Relaxed structures: P-6m2 MoP(10-10) on Cmcm NbB(010)

1 cell of MoP(10-10) on 1 of NbB(010), with [1-210] along [001]; the film is strained by +3.5% and −2.0% in the plane and −0.8% along its normal. The learned potential PET-MAD placed the film on the substrate, for up to three pairs of terminations. DFT then relaxed up to 6 Å on each side of the interface, with the rest of the substrate held and the rest of the film rigid, and the same atoms of each slab alone.

The interface (6 B, 5 Mo, 6 Nb and 5 P atoms), relaxed in r2SCAN+rVV10:
22
Lattice="3.1642 0 0 0 3.2922 0 0 0 38.4" pbc="T T F"
Nb 0.788 3.291 6.719
B 2.37 1.641 7.456
B 0.789 1.645 8.44
Nb 2.374 3.29 9.2
Nb 0.791 1.647 11.017
B 2.373 0 11.771
B 0.791 0 12.797
Nb 2.373 1.646 13.541
Nb 0.791 0 15.379
B 2.373 1.647 16.158
B 0.791 1.647 17.086
Nb 2.374 0.001 18
P 2.373 1.647 19.917
Mo 0.791 0.001 20.862
P 0.792 1.647 22.706
Mo 2.374 0.001 23.643
P 2.374 1.647 25.484
Mo 0.791 0.002 26.413
P 0.79 1.65 28.262
Mo 2.372 0.006 29.177
P 2.374 1.652 31.079
Mo 0.791 0.008 31.753

The strained slab of P-6m2 MoP(10-10) alone (5 Mo and 5 P atoms), relaxed in r2SCAN+rVV10:
10
Lattice="3.1642 0 0 0 3.2922 0 0 0 25.6" pbc="T T F"
P 2.377 1.645 6.825
Mo 0.795 3.292 7.887
P 0.795 1.645 9.659
Mo 2.377 3.291 10.603
P 2.377 1.645 12.438
Mo 0.794 0 13.368
P 0.794 1.648 15.216
Mo 2.375 0.004 16.132
P 2.378 1.651 18.034
Mo 0.794 0.006 18.708
